Relaxed structures: P-6m2 WC(11-20) on Pm-3m ScPt3(111)

2 cells of WC(11-20) on 1 of ScPt3(111), with [1-101] along [10-1]; the film is strained by −0.8% and −3.3% in the plane and +1.2% along its normal. The learned potential PET-MAD placed the film on the substrate, for up to three pairs of terminations. DFT then relaxed up to 6 Å on each side of the interface, with the rest of the substrate held and the rest of the film rigid, and the same atoms of each slab alone.

The interface (16 C, 18 Pt, 6 Sc and 16 W atoms), relaxed in r2SCAN+rVV10:
56
Lattice="5.6193 0 0 -2.8096 4.8664 0 0 0 38.4" pbc="T T F"
Sc 2.806 1.625 7.295
Pt -0.002 1.657 7.325
Pt -1.38 4.043 7.324
Pt 1.377 4.044 7.324
Pt 1.407 0.816 9.604
Pt 4.212 0.815 9.604
Sc -0.001 3.246 9.566
Pt 2.809 3.245 9.603
Sc 0 0 11.876
Pt 2.81 0 11.876
Pt -1.405 2.433 11.876
Pt 1.405 2.433 11.876
Pt 0 1.622 14.17
Sc 2.81 1.622 14.17
Pt -1.405 4.055 14.17
Pt 1.405 4.055 14.17
Sc -0.05 3.214 16.442
Pt 1.417 0.819 16.452
Pt 4.233 0.813 16.474
Pt 2.823 3.26 16.474
Pt 2.906 0.072 18.674
Pt 1.523 2.472 18.674
Sc 0.135 0.072 18.846
Pt -1.07 2.617 19.553
W 1.037 3.836 20.93
C 4.481 0.977 20.985
W 2.425 1.394 20.96
C 3.091 3.386 20.986
W 0.321 0.181 22.37
C 1.037 2.209 22.384
W -1.089 2.611 22.385
C -0.374 4.653 22.385
C 4.554 1.002 23.859
W 2.431 1.399 23.867
C 3.148 3.435 23.859
W 1.028 3.833 23.867
W 0.327 0.184 25.325
C 1.041 2.22 25.334
W -1.078 2.618 25.328
C -0.363 4.65 25.334
C 4.555 1.004 26.802
W 2.437 1.402 26.805
C 3.151 3.437 26.802
W 1.032 3.835 26.805
W 0.326 0.184 28.267
C 1.042 2.22 28.27
W -1.079 2.618 28.267
C -0.363 4.653 28.27
C 4.552 1.002 29.753
W 2.43 1.401 29.773
C 3.147 3.435 29.753
W 1.025 3.835 29.773
W 0.392 0.223 31.13
C 0.952 2.167 31.073
W -1.013 2.656 31.13
C -0.453 4.601 31.073

The strained slab of P-6m2 WC(11-20) alone (16 C and 16 W atoms), relaxed in r2SCAN+rVV10:
32
Lattice="5.6193 0 0 -2.8096 4.8664 0 0 0 24" pbc="T T F"
W 2.493 1.427 6.936
W 1.088 3.86 6.936
C 4.458 0.941 6.985
C 3.053 3.374 6.985
W 0.327 0.176 8.322
C 1.032 2.207 8.33
W -1.078 2.61 8.322
C -0.373 4.64 8.33
C 4.556 0.998 9.802
W 2.436 1.397 9.806
C 3.152 3.431 9.802
W 1.031 3.83 9.806
W 0.333 0.182 11.266
C 1.046 2.216 11.273
W -1.071 2.615 11.266
C -0.359 4.649 11.273
C 4.559 1 12.739
W 2.441 1.399 12.741
C 3.154 3.433 12.739
W 1.036 3.832 12.741
W 0.329 0.181 14.203
C 1.046 2.217 14.206
W -1.075 2.614 14.203
C -0.359 4.65 14.206
C 4.555 0.998 15.69
W 2.434 1.398 15.71
C 3.151 3.432 15.69
W 1.029 3.831 15.71
C 0.956 2.164 17.009
C -0.449 4.597 17.009
W 0.396 0.219 17.066
W -1.009 2.653 17.066
